Relaxed point defects in La2CdBi4 (P-4m2)

Each is one defect in a periodic cell, named by the atoms that it adds and removes. Nearby atoms may have rearranged, and its site needn't be the most stable one. Unless it was free, the lattice is the bulk crystal's, which may come from another functional.

One La vacancy (Bi32Cd8La15), relaxed in r2SCAN+rVV10:
55
Lattice="-9.1174 -9.1174 0 0 9.1174 10.8078 -18.2347 18.2347 21.6155" pbc="T T T"
Cd -4.582 -4.553 0.036
Cd -9.117 -8.9 0.128
Bi -6.837 -4.646 1.888
Bi -2.28 0.087 1.888
Bi -2.296 2.279 5.325
Bi -9.117 -4.562 5.361
Bi -11.387 -2.29 5.43
Bi -9.117 -0.014 5.423
Bi -6.846 2.279 5.438
Bi -4.566 4.558 5.446
La -11.391 0.001 8.122
La -6.844 4.558 8.122
La -2.257 4.569 8.077
Bi -9.117 2.279 8.905
Bi -4.559 6.838 9.006
Cd -13.652 4.565 10.844
Cd -4.535 9.111 10.844
Cd -9.117 4.342 10.936
Bi -15.969 4.571 12.633
Bi -11.383 9.105 12.633
Bi -6.852 9.105 12.633
Bi -11.398 4.472 12.696
La -9.117 6.79 13.52
La -13.676 6.838 13.551
La -9.117 11.397 13.575
La -4.59 11.397 13.562
Bi -20.505 6.849 16.237
Bi -15.965 6.849 16.237
Bi -11.388 11.397 16.246
Bi -9.117 13.69 16.23
Bi -13.669 9.118 16.254
Bi -13.669 13.676 16.254
La -20.492 9.107 18.885
La -15.978 9.107 18.885
La -15.978 13.686 18.885
La -11.391 13.675 18.929
Bi -18.235 11.397 19.746
Bi -13.696 11.397 19.811
Bi -13.676 15.955 19.813
Bi -9.117 15.912 19.915
Cd -18.235 9.153 21.619
Cd -18.235 13.64 21.619
Cd -13.7 18.229 21.652
Bi -20.5 13.688 23.441
Bi -15.955 18.322 23.503
La -18.235 16.003 24.328
La -22.793 15.955 24.359
La -13.645 20.514 24.37
Bi -15.939 20.514 26.94
Bi -25.082 15.944 27.045
Bi -18.235 18.238 26.977
Bi -22.8 18.235 27.062
La -25.079 18.235 29.737
Bi -22.773 20.514 30.618
Bi -18.235 25.116 30.722

One Cd vacancy (Bi32Cd7La16), relaxed in r2SCAN+rVV10:
55
Lattice="-9.1174 -9.1174 0 0 9.1174 10.8078 -18.2347 18.2347 21.6155" pbc="T T T"
Cd -4.559 -4.559 0
Bi -2.228 0 1.502
Bi -6.826 -4.53 1.845
La -9.117 -6.879 2.542
Bi -2.277 2.272 5.345
Bi -9.117 -4.579 5.377
Bi -4.559 4.559 5.404
Bi -11.389 -2.277 5.463
Bi -9.117 0 5.522
Bi -6.846 2.277 5.463
La -6.878 4.533 8.084
La -2.239 4.584 8.084
La -11.356 0 8.266
Bi -4.588 6.826 8.963
Bi -9.117 2.228 9.306
Cd -13.799 0 10.786
Cd -13.676 4.559 10.808
Cd -9.117 4.682 10.83
Cd -9.117 9.117 10.808
Bi -15.943 4.53 12.652
Bi -11.409 4.588 12.652
Bi -11.37 9.117 12.68
Bi -6.865 9.117 12.68
La -13.702 6.878 13.531
La -4.533 11.357 13.531
La -9.117 6.85 13.607
La -9.117 11.385 13.607
Bi -18.235 4.579 16.185
Bi -15.958 6.846 16.153
Bi -13.656 9.117 16.238
Bi -13.676 13.676 16.212
Bi -11.389 11.394 16.271
La -20.502 9.117 18.816
La -15.967 9.117 18.816
La -15.995 13.702 18.892
La -11.357 13.65 18.892
Bi -18.235 11.37 19.743
Bi -9.117 15.982 19.743
Bi -13.705 11.409 19.771
Bi -13.647 15.943 19.771
Cd -22.67 9.117 21.593
Cd -18.235 13.553 21.638
Bi -16.007 18.235 23.117
Bi -20.526 13.647 23.46
La -18.235 15.996 24.157
La -22.768 15.995 24.339
La -13.702 20.474 24.339
Bi -18.235 18.235 26.901
Bi -20.511 15.963 26.961
Bi -22.814 18.235 27.046
Bi -15.958 20.506 26.961
Bi -25.08 15.958 27.078
La -25.113 18.235 29.882
Bi -22.765 20.526 30.579
Bi -18.235 25.124 30.922

One Bi vacancy (Bi31Cd8La16), relaxed in r2SCAN+rVV10:
55
Lattice="-9.1174 -9.1174 0 0 9.1174 10.8078 -18.2347 18.2347 21.6155" pbc="T T T"
Bi -2.293 0.001 1.801
Bi -6.838 -4.6 1.917
La -0.07 2.279 2.768
Bi -11.397 -2.279 5.404
Bi -6.838 -2.286 5.387
Bi -9.117 0.001 5.404
Bi -4.559 0.001 5.404
Bi -6.838 2.279 5.404
Bi -4.559 4.558 5.404
La -11.401 -0.006 8.067
La -6.838 -0.001 8.061
La -6.838 4.56 8.061
La -2.275 4.564 8.067
Bi -9.118 2.279 8.973
Bi -4.56 6.824 9.006
Cd -13.703 0.036 10.784
Cd -9.081 4.531 10.832
Bi -15.955 4.559 12.642
Bi -11.411 4.558 12.609
Bi -11.383 9.118 12.609
Bi -6.838 9.117 12.642
La -13.67 6.843 13.548
La -9.123 6.834 13.548
La -9.119 11.397 13.555
La -4.557 11.397 13.555
Bi -20.514 6.838 16.212
Bi -15.955 6.845 16.195
Bi -18.19 9.162 16.212
Bi -13.721 9.162 16.212
Bi -11.404 11.397 16.228
Bi -13.721 13.631 16.212
Bi -9.117 13.675 16.212
La -15.955 9.047 18.848
La -15.955 13.746 18.848
La -20.51 9.112 18.875
La -11.401 13.682 18.875
Bi -18.193 11.397 19.699
Bi -13.717 11.397 19.699
Bi -9.116 15.941 19.814
Bi -13.677 15.97 19.814
Cd -27.316 9.145 21.639
Cd -22.83 9.145 21.639
Cd -18.207 9.154 21.592
Cd -22.83 13.649 21.639
Cd -18.207 13.64 21.592
Cd -13.703 13.64 21.592
Bi -20.5 13.675 23.417
Bi -15.955 18.276 23.532
La -22.788 15.951 24.356
La -18.24 15.96 24.356
La -13.606 20.514 24.383
Bi -20.507 20.514 27.036
Bi -18.19 22.749 27.019
Bi -22.793 20.514 30.589
Bi -18.234 25.087 30.622
